Relaxed structures: Fm-3m Ag(111) on Cmce FeSi2(201)

10 cells of Ag(111) on 1 of FeSi2(201), with [2-31] along [010]; the film is strained by +2.4% and −4.6% in the plane and +1.1% along its normal. The learned potential PET-MAD placed the film on the substrate, for up to three pairs of terminations. DFT then relaxed up to 6 Å on each side of the interface, with the rest of the substrate held and the rest of the film rigid, and the same atoms of each slab alone.

The interface (50 Ag, 44 Fe and 88 Si atoms), relaxed in r2SCAN+rVV10:
182
Lattice="7.6947 0 0 3.8474 9.1629 0 0 0 48" pbc="T T F"
Si 8.121 2.828 7.125
Si 4.29 2.927 7.254
Fe 7.711 4.967 7.554
Fe 2.405 1.948 8.015
Si 2.143 4.276 7.952
Si 5.611 8.914 8.144
Si 5.966 0.319 8.397
Fe 6.203 2.743 8.437
Si 5.617 4.952 8.396
Fe 7.715 8.722 8.993
Si 8.013 1.473 9.111
Si 3.513 6.104 9.068
Si 7.338 6.448 9.216
Si 4.247 1.79 9.363
Fe 3.864 8.341 9.48
Fe 9.186 5.185 9.973
Si 9.45 7.559 9.973
Si 2.123 2.942 10.082
Si 5.962 8.173 10.44
Si 5.595 3.6 10.499
Fe 5.321 5.963 10.516
Fe 7.704 2.804 10.999
Si 4.206 0.185 11.174
Si 3.487 4.773 11.185
Si 0.346 0.48 11.349
Si 7.358 5.083 11.359
Fe 3.859 2.451 11.568
Si 5.969 1.658 12.087
Si 9.433 6.226 12.12
Fe 10.055 8.437 12.052
Si 1.744 2.302 12.487
Si 5.953 6.85 12.549
Fe 2.359 0.079 12.562
Fe 3.847 6.074 13.053
Si 7.352 3.466 13.22
Si 8.037 8.03 13.247
Si 3.505 3.768 13.41
Si 4.19 8.332 13.438
Fe 7.695 5.725 13.604
Fe 5.332 2.545 14.105
Si 5.59 4.936 14.131
Si 5.952 0.32 14.185
Si 9.799 5.586 14.543
Si 1.743 0.971 14.597
Fe 1.485 3.362 14.622
Fe 3.847 0.182 15.123
Si 7.352 2.139 15.317
Si 4.19 6.738 15.29
Si 3.505 2.44 15.508
Si 8.037 7.039 15.481
Fe 3.847 8.996 15.675
Fe 6.21 5.816 16.175
Si 5.952 8.207 16.201
Si 5.59 3.592 16.255
Si 9.438 8.858 16.613
Si 2.105 4.242 16.667
Fe 10.057 6.634 16.693
Fe 7.695 3.453 17.193
Si 3.505 0.846 17.36
Si 4.19 5.41 17.387
Si 7.352 1.147 17.551
Si 8.037 5.712 17.578
Fe 3.847 3.104 17.745
Fe 5.332 9.087 18.246
Si 1.743 2.316 18.271
Si 5.952 6.863 18.326
Si 5.952 2.966 18.683
Si 9.438 7.513 18.737
Fe 5.332 0.742 18.763
Fe 3.847 6.725 19.264
Si 8.037 4.118 19.43
Si 7.352 8.682 19.458
Si 4.19 4.419 19.621
Si 11.2 8.983 19.648
Fe 7.695 6.376 19.815
Fe 2.362 3.196 20.316
Si 9.799 5.587 20.342
Si 1.743 0.972 20.396
Si 5.952 1.622 20.807
Fe 6.21 4.013 20.833
Si 5.59 6.238 20.753
Fe 3.847 0.833 21.334
Si 8.037 2.79 21.528
Si 3.505 7.389 21.501
Si 4.19 3.092 21.718
Si 7.352 7.69 21.691
Fe 7.695 0.484 21.885
Fe 9.18 6.467 22.386
Si 9.438 8.859 22.412
Si 2.105 4.243 22.466
Si 2.105 0.346 22.823
Si 5.59 4.893 22.878
Fe 5.332 7.285 22.903
Fe 7.695 4.105 23.404
Si 4.19 1.497 23.571
Si 3.505 6.062 23.598
Si 8.037 1.799 23.762
Si 7.352 6.363 23.789
Fe 3.847 3.756 23.956
Fe 6.21 0.584 24.463
Si 5.95 2.977 24.474
Si 9.438 7.52 24.532
Si 1.742 3.607 24.901
Si 5.956 8.166 24.941
Fe 2.36 1.391 24.979
Fe 3.849 7.385 25.469
Si 4.188 0.181 25.671
Si 7.355 4.749 25.66
Si 3.495 5.067 25.834
Si 0.349 0.484 25.861
Fe 7.697 7.032 26.018
Fe 5.311 3.848 26.518
Si 5.586 6.239 26.53
Si 5.962 1.646 26.599
Si 9.804 6.886 26.949
Fe 9.189 4.646 27.042
Si 1.757 2.234 27.055
Fe 3.862 1.493 27.544
Si 4.207 8.068 27.688
Si 7.356 3.366 27.794
Si 3.495 3.698 27.942
Si 7.98 8.359 27.894
Fe 7.713 1.125 28.104
Si 5.618 4.835 28.633
Fe 6.178 7.069 28.569
Si 2.131 0.368 28.75
Si 5.593 0.905 28.892
Si 9.796 5.496 29.07
Fe 10.061 7.869 29.063
Fe 7.666 4.779 29.466
Si 4.293 6.849 29.738
Si 8.084 6.934 29.82
Ag 1.161 2.481 30.408
Ag 3.927 1.759 30.598
Ag 3.812 4.514 30.877
Ag 6.761 0.721 31.152
Ag 6.343 3.441 31.337
Ag 5.618 9.062 31.345
Ag 6.175 6.289 31.467
Ag 8.862 5.014 31.721
Ag 8.345 8.389 31.727
Ag 3.209 7.19 31.829
Ag 2.744 2.866 32.988
Ag 5.436 1.959 33.58
Ag 0.506 1.063 33.667
Ag 5.174 4.711 33.688
Ag 7.606 6.574 33.848
Ag 3.202 0.258 33.877
Ag 7.811 3.742 33.881
Ag 4.94 7.488 33.874
Ag 2.576 5.545 33.959
Ag 9.856 8.443 33.982
Ag 4.875 0.49 36.186
Ag 2.182 1.406 36.186
Ag 7.183 2.322 36.186
Ag 4.49 3.239 36.186
Ag 1.797 4.155 36.186
Ag 6.798 5.071 36.186
Ag 4.105 5.987 36.186
Ag 9.107 6.904 36.186
Ag 6.414 7.82 36.186
Ag 3.721 8.736 36.186
Ag 6.473 0.841 38.547
Ag 3.78 1.757 38.547
Ag 8.782 2.673 38.547
Ag 6.089 3.589 38.547
Ag 3.395 4.506 38.547
Ag 8.397 5.422 38.547
Ag 5.704 6.338 38.547
Ag 10.705 7.255 38.547
Ag 8.012 8.171 38.547
Ag 5.319 9.087 38.547
Ag 3.075 0.262 40.937
Ag 8.076 1.179 40.937
Ag 5.383 2.095 40.937
Ag 2.69 3.011 40.937
Ag 7.691 3.928 40.937
Ag 4.998 4.844 40.937
Ag 10 5.76 40.937
Ag 7.307 6.676 40.937
Ag 4.613 7.593 40.937
Ag 9.615 8.509 40.937

The slab of Cmce FeSi2(201) alone (44 Fe and 88 Si atoms), relaxed in r2SCAN+rVV10:
132
Lattice="7.6947 0 0 3.8474 9.1629 0 0 0 35.84" pbc="T T F"
Si 8.121 2.828 6.546
Si 4.29 2.927 6.675
Fe 7.711 4.967 6.975
Fe 2.405 1.948 7.437
Si 2.143 4.276 7.373
Si 5.611 8.914 7.566
Si 5.966 0.319 7.818
Si 5.617 4.952 7.817
Fe 6.203 2.743 7.858
Fe 7.715 8.722 8.414
Si 8.013 1.473 8.532
Si 3.513 6.104 8.489
Si 7.338 6.448 8.638
Si 4.247 1.79 8.784
Fe 3.864 8.341 8.901
Fe 9.186 5.185 9.395
Si 9.45 7.559 9.394
Si 2.123 2.942 9.503
Si 5.595 3.6 9.92
Fe 5.321 5.963 9.938
Si 5.962 8.173 9.861
Fe 7.704 2.804 10.42
Si 4.206 0.185 10.595
Si 3.487 4.773 10.607
Si 0.346 0.48 10.77
Si 7.358 5.083 10.78
Fe 3.859 2.451 10.989
Si 5.969 1.658 11.508
Si 9.433 6.226 11.542
Fe 10.055 8.437 11.473
Si 1.744 2.302 11.909
Fe 2.359 0.079 11.983
Si 5.953 6.85 11.97
Fe 3.847 6.074 12.474
Si 7.352 3.466 12.641
Si 8.037 8.03 12.668
Si 3.505 3.768 12.832
Si 4.19 8.332 12.859
Fe 7.695 5.725 13.026
Fe 5.332 2.545 13.526
Si 5.952 0.32 13.606
Si 5.59 4.936 13.552
Si 1.743 0.971 14.018
Fe 1.485 3.362 14.044
Si 9.799 5.586 13.964
Fe 3.847 0.182 14.544
Si 7.352 2.139 14.738
Si 4.19 6.738 14.711
Si 3.505 2.44 14.929
Si 8.037 7.039 14.902
Fe 3.847 8.996 15.096
Fe 6.21 5.816 15.597
Si 5.952 8.207 15.622
Si 5.59 3.592 15.677
Si 9.438 8.858 16.034
Si 2.105 4.242 16.088
Fe 10.057 6.634 16.114
Fe 7.695 3.453 16.615
Si 3.505 0.846 16.782
Si 4.19 5.41 16.809
Si 7.352 1.147 16.972
Si 8.037 5.712 16.999
Fe 3.847 3.104 17.166
Si 1.743 2.316 17.693
Si 5.952 6.863 17.747
Fe 5.332 9.087 17.667
Si 5.952 2.966 18.104
Fe 5.332 0.742 18.184
Si 9.438 7.513 18.158
Fe 3.847 6.725 18.685
Si 8.037 4.118 18.852
Si 7.352 8.682 18.879
Si 4.19 4.419 19.042
Si 11.2 8.983 19.07
Fe 7.695 6.376 19.236
Fe 2.362 3.196 19.737
Si 1.743 0.972 19.817
Si 9.799 5.587 19.763
Si 5.952 1.622 20.229
Si 5.59 6.238 20.174
Fe 6.21 4.013 20.254
Fe 3.847 0.833 20.755
Si 8.037 2.79 20.949
Si 3.505 7.389 20.922
Si 4.19 3.092 21.14
Si 7.352 7.69 21.113
Fe 7.695 0.484 21.307
Fe 9.18 6.467 21.807
Si 9.438 8.859 21.833
Si 2.105 4.243 21.887
Si 2.105 0.346 22.245
Si 5.59 4.893 22.299
Fe 5.332 7.285 22.325
Fe 7.695 4.105 22.825
Si 4.19 1.497 22.992
Si 3.505 6.062 23.019
Si 8.037 1.799 23.183
Si 7.352 6.363 23.21
Fe 3.847 3.756 23.377
Fe 6.209 0.579 23.874
Si 5.951 2.979 23.891
Si 9.441 7.518 23.957
Si 1.741 3.607 24.327
Fe 2.362 1.393 24.395
Si 5.957 8.165 24.362
Fe 3.854 7.374 24.888
Si 4.19 0.183 25.086
Si 7.358 4.743 25.087
Si 0.354 0.48 25.273
Si 3.493 5.06 25.261
Fe 7.701 7.033 25.449
Fe 5.322 3.86 25.928
Si 5.962 1.647 25.995
Si 5.597 6.234 25.964
Si 9.805 6.875 26.383
Si 1.757 2.26 26.486
Fe 9.181 4.645 26.471
Fe 3.867 1.494 26.963
Si 4.214 8.04 27.087
Si 7.339 3.36 27.246
Si 7.992 8.376 27.321
Si 3.509 3.716 27.391
Fe 7.713 1.099 27.474
Si 5.614 4.87 28.045
Si 2.113 0.339 28.066
Fe 6.214 7.072 28.05
Si 5.611 0.925 28.287
Si 9.851 5.516 28.513
Fe 10.081 7.899 28.463
Fe 7.706 4.867 28.884
Si 4.289 6.987 29.228
Si 8.146 7.026 29.273

The strained slab of Fm-3m Ag(111) alone (50 Ag atoms), relaxed in r2SCAN+rVV10:
50
Lattice="7.6947 0 0 3.8474 9.1629 0 0 0 23.04" pbc="T T F"
Ag 6.666 0.789 6.774
Ag 3.972 1.705 6.773
Ag 1.279 2.622 6.77
Ag 6.279 3.539 6.768
Ag 3.588 4.456 6.77
Ag 8.587 5.37 6.77
Ag 5.897 6.288 6.769
Ag 3.201 7.203 6.77
Ag 8.205 8.12 6.77
Ag 5.511 9.036 6.771
Ag 3.265 0.215 9.156
Ag 0.57 1.131 9.154
Ag 5.574 2.046 9.156
Ag 2.879 2.961 9.155
Ag 7.884 3.88 9.154
Ag 5.187 4.794 9.153
Ag 2.496 5.71 9.156
Ag 7.497 6.628 9.156
Ag 4.804 7.543 9.154
Ag 9.806 8.458 9.156
Ag 4.86 0.563 11.521
Ag 2.166 1.479 11.521
Ag 7.168 2.396 11.521
Ag 4.475 3.312 11.521
Ag 1.782 4.228 11.521
Ag 6.783 5.144 11.521
Ag 4.09 6.061 11.521
Ag 9.092 6.977 11.521
Ag 6.399 7.893 11.521
Ag 3.705 8.809 11.521
Ag 6.458 0.914 13.882
Ag 3.765 1.83 13.882
Ag 8.767 2.746 13.882
Ag 6.073 3.662 13.882
Ag 3.38 4.579 13.882
Ag 8.382 5.495 13.882
Ag 5.689 6.411 13.882
Ag 10.69 7.328 13.882
Ag 7.997 8.244 13.882
Ag 5.304 9.16 13.882
Ag 3.059 0.336 16.272
Ag 8.061 1.252 16.272
Ag 5.368 2.168 16.272
Ag 2.675 3.084 16.272
Ag 7.676 4.001 16.272
Ag 4.983 4.917 16.272
Ag 9.985 5.833 16.272
Ag 7.291 6.75 16.272
Ag 4.598 7.666 16.272
Ag 9.6 8.582 16.272

The interface (50 Ag, 44 Fe and 88 Si atoms), relaxed in r2SCAN+rVV10:
182
Lattice="7.6947 0 0 3.8474 9.1629 0 0 0 48" pbc="T T F"
Si 8.107 2.829 7.103
Si 7.86 7.175 7.197
Fe 7.649 5.029 7.59
Fe 2.342 1.921 8
Si 2.087 4.271 7.971
Si 5.58 8.918 8.118
Si 5.994 0.366 8.448
Si 5.561 4.894 8.416
Fe 6.281 2.698 8.51
Fe 7.719 8.67 8.883
Si 8.064 1.485 9.119
Si 3.512 6.077 9.056
Si 4.237 1.86 9.219
Si 7.289 6.373 9.349
Fe 3.876 8.324 9.482
Fe 9.162 5.176 10.009
Si 9.458 7.549 9.982
Si 2.139 2.937 10.063
Si 5.965 8.184 10.441
Si 5.572 3.582 10.496
Fe 5.318 5.972 10.541
Fe 7.699 2.802 10.999
Si 4.21 0.218 11.125
Si 3.478 4.769 11.187
Si 0.347 0.485 11.346
Si 7.341 5.057 11.408
Fe 3.848 2.452 11.559
Fe 10.053 8.444 12.035
Si 5.963 1.661 12.081
Si 9.428 6.228 12.129
Fe 2.366 0.082 12.546
Si 1.743 2.306 12.478
Si 5.954 6.86 12.555
Fe 3.847 6.074 13.051
Si 7.352 3.466 13.218
Si 8.037 8.03 13.245
Si 3.505 3.768 13.409
Si 4.19 8.332 13.436
Fe 7.695 5.725 13.603
Fe 5.332 2.545 14.103
Si 5.59 4.936 14.129
Si 5.952 0.32 14.183
Si 9.799 5.586 14.541
Si 1.743 0.971 14.595
Fe 1.485 3.362 14.621
Fe 3.847 0.182 15.121
Si 7.352 2.139 15.315
Si 4.19 6.738 15.288
Si 3.505 2.44 15.506
Si 8.037 7.039 15.479
Fe 3.847 8.996 15.673
Fe 6.21 5.816 16.174
Si 5.952 8.207 16.199
Si 5.59 3.592 16.254
Si 9.438 8.858 16.611
Si 2.105 4.242 16.665
Fe 10.057 6.634 16.691
Fe 7.695 3.453 17.192
Si 3.505 0.846 17.358
Si 4.19 5.41 17.386
Si 7.352 1.147 17.549
Si 8.037 5.712 17.576
Fe 3.847 3.104 17.743
Fe 5.332 9.087 18.244
Si 1.743 2.316 18.27
Si 5.952 6.863 18.324
Si 5.952 2.966 18.681
Si 9.438 7.513 18.735
Fe 5.332 0.742 18.761
Fe 3.847 6.725 19.262
Si 8.037 4.118 19.429
Si 7.352 8.682 19.456
Si 4.19 4.419 19.619
Si 11.2 8.983 19.646
Fe 7.695 6.376 19.813
Fe 2.362 3.196 20.314
Si 9.799 5.587 20.34
Si 1.743 0.972 20.394
Si 5.952 1.622 20.805
Fe 6.21 4.013 20.831
Si 5.59 6.238 20.751
Fe 3.847 0.833 21.332
Si 8.037 2.79 21.526
Si 3.505 7.389 21.499
Si 4.19 3.092 21.717
Si 7.352 7.69 21.689
Fe 7.695 0.484 21.884
Fe 9.18 6.467 22.384
Si 9.438 8.859 22.41
Si 2.105 4.243 22.464
Si 2.105 0.346 22.821
Si 5.59 4.893 22.876
Fe 5.332 7.285 22.901
Fe 7.695 4.105 23.402
Si 4.19 1.497 23.569
Si 3.505 6.062 23.596
Si 8.037 1.799 23.76
Si 7.352 6.363 23.787
Fe 3.847 3.756 23.954
Fe 6.21 0.579 24.459
Si 5.951 2.97 24.47
Si 9.439 7.515 24.537
Si 1.742 3.606 24.898
Si 5.953 8.171 24.936
Fe 2.363 1.389 24.975
Fe 3.845 7.375 25.461
Si 7.353 4.77 25.633
Si 4.192 0.181 25.665
Si 3.491 5.066 25.833
Si 0.348 0.45 25.879
Fe 7.705 7.033 26.024
Fe 5.314 3.849 26.506
Si 5.578 6.28 26.528
Si 5.96 1.631 26.593
Si 1.755 2.237 27.043
Fe 9.175 4.645 27.048
Si 9.824 6.886 26.986
Fe 3.871 1.499 27.544
Si 7.336 3.41 27.713
Si 4.206 7.998 27.772
Si 8.016 8.368 27.89
Si 3.491 3.712 27.973
Fe 7.703 1.125 28.103
Si 5.618 4.924 28.528
Fe 6.209 7.147 28.559
Si 2.134 0.354 28.712
Si 5.599 0.917 28.941
Si 9.769 5.494 29.1
Fe 10.054 7.895 29.098
Fe 7.606 4.767 29.482
Si 8.074 6.966 29.805
Si 7.754 2.526 29.909
Ag 3.814 2.236 30.268
Ag 4.144 5.197 30.599
Ag 4.691 7.92 30.808
Ag 6.341 0.6 31.374
Ag 9.335 4.098 31.409
Ag 1.493 1.326 31.536
Ag 6.07 3.388 31.525
Ag 7.522 8.793 31.537
Ag 6.711 6.049 31.664
Ag 9.853 6.957 31.662
Ag 3.37 3.771 33.525
Ag 0.199 0.071 33.738
Ag 5.594 1.932 33.832
Ag 8.283 2.847 33.805
Ag 8.675 5.592 33.828
Ag 3.746 6.484 33.809
Ag 2.925 1.087 33.871
Ag 5.971 4.719 33.94
Ag 6.347 7.531 33.893
Ag 9.062 8.37 33.9
Ag 4.498 0.679 36.197
Ag 7.191 1.595 36.197
Ag 2.189 2.512 36.197
Ag 4.883 3.428 36.197
Ag 7.576 4.344 36.197
Ag 2.574 5.261 36.197
Ag 5.267 6.177 36.197
Ag 7.96 7.093 36.197
Ag 10.654 8.01 36.197
Ag 5.652 8.926 36.197
Ag 6.096 0.329 38.559
Ag 1.095 1.245 38.559
Ag 3.788 2.161 38.559
Ag 6.481 3.077 38.559
Ag 9.174 3.994 38.559
Ag 4.173 4.91 38.559
Ag 6.866 5.826 38.559
Ag 9.559 6.743 38.559
Ag 4.557 7.659 38.559
Ag 7.251 8.575 38.559
Ag 2.697 0.907 40.948
Ag 5.391 1.823 40.948
Ag 8.084 2.739 40.948
Ag 3.082 3.656 40.948
Ag 5.775 4.572 40.948
Ag 8.469 5.488 40.948
Ag 3.467 6.404 40.948
Ag 6.16 7.321 40.948
Ag 8.853 8.237 40.948
Ag 3.852 9.153 40.948

The slab of Cmce FeSi2(201) alone (44 Fe and 88 Si atoms), relaxed in r2SCAN+rVV10:
132
Lattice="7.6947 0 0 3.8474 9.1629 0 0 0 35.84" pbc="T T F"
Si 8.107 2.829 6.524
Si 7.86 7.175 6.617
Fe 7.649 5.029 7.011
Fe 2.342 1.921 7.421
Si 2.087 4.271 7.392
Si 5.58 8.918 7.539
Si 5.561 4.894 7.837
Si 5.994 0.366 7.869
Fe 6.281 2.698 7.931
Fe 7.719 8.67 8.304
Si 8.064 1.485 8.54
Si 3.512 6.077 8.477
Si 4.237 1.86 8.64
Si 7.289 6.373 8.77
Fe 3.876 8.324 8.903
Fe 9.162 5.176 9.43
Si 9.458 7.549 9.403
Si 2.139 2.937 9.484
Si 5.572 3.582 9.917
Si 5.965 8.184 9.861
Fe 5.318 5.972 9.962
Fe 7.699 2.802 10.42
Si 4.21 0.218 10.546
Si 3.478 4.769 10.608
Si 0.347 0.485 10.767
Si 7.341 5.057 10.829
Fe 3.848 2.452 10.98
Si 5.963 1.661 11.502
Si 9.428 6.228 11.55
Fe 10.053 8.444 11.456
Si 1.743 2.306 11.899
Fe 2.366 0.082 11.967
Si 5.954 6.86 11.976
Fe 3.847 6.074 12.472
Si 7.352 3.466 12.639
Si 8.037 8.03 12.666
Si 3.505 3.768 12.829
Si 4.19 8.332 12.857
Fe 7.695 5.725 13.024
Fe 5.332 2.545 13.524
Si 5.952 0.32 13.604
Si 5.59 4.936 13.55
Si 1.743 0.971 14.016
Fe 1.485 3.362 14.042
Si 9.799 5.586 13.961
Fe 3.847 0.182 14.542
Si 7.352 2.139 14.736
Si 4.19 6.738 14.709
Si 3.505 2.44 14.927
Si 8.037 7.039 14.9
Fe 3.847 8.996 15.094
Fe 6.21 5.816 15.594
Si 5.952 8.207 15.62
Si 5.59 3.592 15.675
Si 9.438 8.858 16.032
Si 2.105 4.242 16.086
Fe 10.057 6.634 16.112
Fe 7.695 3.453 16.612
Si 3.505 0.846 16.779
Si 4.19 5.41 16.806
Si 7.352 1.147 16.97
Si 8.037 5.712 16.997
Fe 3.847 3.104 17.164
Si 1.743 2.316 17.69
Si 5.952 6.863 17.745
Fe 5.332 9.087 17.665
Si 5.952 2.966 18.102
Fe 5.332 0.742 18.182
Si 9.438 7.513 18.156
Fe 3.847 6.725 18.683
Si 8.037 4.118 18.849
Si 7.352 8.682 18.877
Si 4.19 4.419 19.04
Si 11.2 8.983 19.067
Fe 7.695 6.376 19.234
Fe 2.362 3.196 19.735
Si 1.743 0.972 19.815
Si 9.799 5.587 19.761
Si 5.952 1.622 20.226
Si 5.59 6.238 20.172
Fe 6.21 4.013 20.252
Fe 3.847 0.833 20.753
Si 8.037 2.79 20.947
Si 3.505 7.389 20.92
Si 4.19 3.092 21.137
Si 7.352 7.69 21.11
Fe 7.695 0.484 21.304
Fe 9.18 6.467 21.805
Si 9.438 8.859 21.831
Si 2.105 4.243 21.885
Si 2.105 0.346 22.242
Si 5.59 4.893 22.297
Fe 5.332 7.285 22.322
Fe 7.695 4.105 22.823
Si 4.19 1.497 22.99
Si 3.505 6.062 23.017
Si 8.037 1.799 23.181
Si 7.352 6.363 23.208
Fe 3.847 3.756 23.375
Fe 6.215 0.576 23.891
Si 5.95 2.968 23.887
Si 9.44 7.516 23.955
Si 1.74 3.611 24.311
Fe 2.361 1.395 24.402
Si 5.952 8.168 24.363
Fe 3.849 7.378 24.89
Si 7.344 4.773 25.03
Si 4.186 0.181 25.091
Si 0.359 0.453 25.321
Si 3.49 5.059 25.258
Fe 7.698 7.034 25.438
Fe 5.322 3.851 25.913
Si 5.964 1.637 26.012
Si 5.582 6.25 25.955
Fe 9.146 4.655 26.422
Si 9.825 6.883 26.374
Si 1.765 2.277 26.475
Fe 3.87 1.504 26.977
Si 7.302 3.457 27.099
Si 4.244 7.947 27.226
Si 8.056 8.345 27.323
Si 3.497 3.753 27.434
Fe 7.711 1.138 27.597
Si 2.155 0.292 27.989
Si 5.585 4.916 28.022
Fe 6.296 7.119 27.962
Si 5.571 0.922 28.334
Fe 10.043 7.919 28.43
Si 9.819 5.518 28.461
Fe 7.651 4.823 28.882
Si 7.816 2.654 29.242
Si 8.154 6.999 29.314

The interface (50 Ag, 44 Fe and 88 Si atoms), relaxed in r2SCAN+rVV10:
182
Lattice="7.6947 0 0 3.8474 9.1629 0 0 0 48" pbc="T T F"
Si 5.837 5.832 7.163
Si 9.46 6.239 7.349
Fe 9.273 8.515 7.452
Fe 3.8 5.427 7.936
Si 7.451 7.404 7.986
Si 8.042 2.841 8.106
Si 4.183 3.132 8.166
Si 3.594 7.711 8.197
Fe 7.625 5.093 8.419
Si 2.07 4.297 8.893
Fe 2.318 1.945 8.957
Si 5.545 8.93 8.977
Si 5.989 0.319 9.358
Fe 6.163 2.693 9.405
Si 5.542 4.9 9.369
Fe 7.675 8.689 9.901
Si 8.005 1.498 10.131
Si 3.477 6.099 10.088
Si 4.186 1.789 10.26
Si 7.331 6.386 10.266
Fe 3.844 8.334 10.515
Si 2.103 2.956 11.037
Fe 9.169 5.183 10.996
Si 9.424 7.57 10.997
Si 5.949 8.197 11.391
Si 5.592 3.563 11.455
Fe 5.329 5.963 11.486
Fe 7.696 2.8 12.008
Si 4.188 0.2 12.139
Si 3.504 4.759 12.174
Si 0.349 0.499 12.356
Si 7.345 5.058 12.368
Fe 3.845 2.452 12.53
Si 5.952 1.665 13.049
Fe 10.057 8.436 13.023
Si 9.438 6.212 13.103
Fe 2.362 0.091 13.541
Si 1.743 2.315 13.461
Si 5.952 6.862 13.515
Fe 3.847 6.074 14.041
Si 7.352 3.466 14.208
Si 8.037 8.03 14.235
Si 3.505 3.768 14.399
Si 4.19 8.332 14.426
Fe 7.695 5.725 14.593
Fe 5.332 2.545 15.093
Si 5.59 4.936 15.119
Si 5.952 0.32 15.174
Si 9.799 5.586 15.531
Si 1.743 0.971 15.585
Fe 1.485 3.362 15.611
Fe 3.847 0.182 16.111
Si 7.352 2.139 16.306
Si 4.19 6.738 16.278
Si 3.505 2.44 16.496
Si 8.037 7.039 16.469
Fe 3.847 8.996 16.663
Si 5.59 3.592 17.244
Fe 6.21 5.816 17.164
Si 5.952 8.207 17.189
Si 9.438 8.858 17.601
Si 2.105 4.242 17.655
Fe 10.057 6.634 17.681
Fe 7.695 3.453 18.182
Si 3.505 0.846 18.349
Si 4.19 5.41 18.376
Si 7.352 1.147 18.539
Si 8.037 5.712 18.566
Fe 3.847 3.104 18.733
Fe 5.332 9.087 19.234
Si 1.743 2.316 19.26
Si 5.952 6.863 19.314
Si 5.952 2.966 19.671
Si 9.438 7.513 19.725
Fe 5.332 0.742 19.751
Fe 3.847 6.725 20.252
Si 8.037 4.118 20.419
Si 7.352 8.682 20.446
Si 4.19 4.419 20.609
Si 11.2 8.983 20.637
Fe 7.695 6.376 20.803
Fe 2.362 3.196 21.304
Si 9.799 5.587 21.33
Si 1.743 0.972 21.384
Si 5.59 6.238 21.741
Si 5.952 1.622 21.796
Fe 6.21 4.013 21.822
Fe 3.847 0.833 22.322
Si 8.037 2.79 22.516
Si 3.505 7.389 22.489
Si 4.19 3.092 22.707
Si 7.352 7.69 22.68
Fe 7.695 0.484 22.874
Fe 9.18 6.467 23.374
Si 9.438 8.859 23.4
Si 2.105 4.243 23.454
Si 2.105 0.346 23.812
Si 5.59 4.893 23.866
Fe 5.332 7.285 23.892
Fe 7.697 4.107 24.404
Si 4.193 1.502 24.553
Si 3.505 6.056 24.579
Si 8.042 1.799 24.754
Si 7.35 6.351 24.791
Fe 3.843 3.754 24.949
Fe 6.216 0.586 25.442
Si 5.957 2.987 25.478
Si 9.432 7.521 25.505
Si 1.732 3.61 25.893
Si 5.951 8.158 25.936
Fe 2.368 1.387 25.954
Fe 3.832 7.388 26.427
Si 4.21 0.176 26.635
Si 7.35 4.748 26.696
Si 3.524 5.046 26.824
Si 0.35 0.454 26.859
Fe 7.706 7.024 27.022
Fe 5.35 3.855 27.528
Si 5.558 6.227 27.534
Si 6.001 1.659 27.577
Si 9.817 6.764 27.854
Si 1.729 2.266 28.005
Fe 9.187 4.614 28.043
Fe 3.88 1.469 28.473
Si 4.093 7.975 28.747
Si 7.324 3.475 28.883
Si 3.449 3.683 28.864
Si 7.973 8.293 28.881
Fe 7.735 1.127 29.065
Si 2.118 0.293 29.407
Fe 6.142 7.204 29.425
Si 5.623 0.808 29.806
Ag 5.272 4.693 30.242
Ag 2.749 6.192 30.34
Ag 1.811 3.656 30.919
Ag 4.135 2.208 31.293
Ag 7.624 5.591 31.288
Ag 6.979 2.609 31.399
Ag 7.793 8.329 31.491
Ag 10.603 8.783 31.608
Ag 1.578 0.913 31.669
Ag 5.111 7.088 31.699
Ag 3.392 4.912 32.94
Ag 5.528 3.091 33.736
Ag 8.326 3.98 33.65
Ag 8.732 6.71 33.709
Ag 5.11 0.355 33.779
Ag 2.838 2.248 33.803
Ag 6.048 5.75 33.849
Ag 7.781 1.234 33.887
Ag 3.632 7.552 33.936
Ag 6.307 8.57 33.865
Ag 3.585 0.666 36.159
Ag 6.278 1.583 36.159
Ag 1.276 2.499 36.159
Ag 3.969 3.415 36.159
Ag 6.662 4.332 36.159
Ag 9.356 5.248 36.159
Ag 4.354 6.164 36.159
Ag 7.047 7.08 36.159
Ag 9.74 7.997 36.159
Ag 4.739 8.913 36.159
Ag 6.988 0.101 38.521
Ag 1.986 1.017 38.521
Ag 4.679 1.933 38.521
Ag 7.372 2.85 38.521
Ag 2.371 3.766 38.521
Ag 5.064 4.682 38.521
Ag 7.757 5.599 38.521
Ag 2.755 6.515 38.521
Ag 5.449 7.431 38.521
Ag 8.142 8.347 38.521
Ag 5.385 0.439 40.911
Ag 8.078 1.355 40.911
Ag 3.076 2.272 40.911
Ag 5.77 3.188 40.911
Ag 8.463 4.104 40.911
Ag 3.461 5.021 40.911
Ag 6.154 5.937 40.911
Ag 8.848 6.853 40.911
Ag 3.846 7.769 40.911
Ag 6.539 8.686 40.911
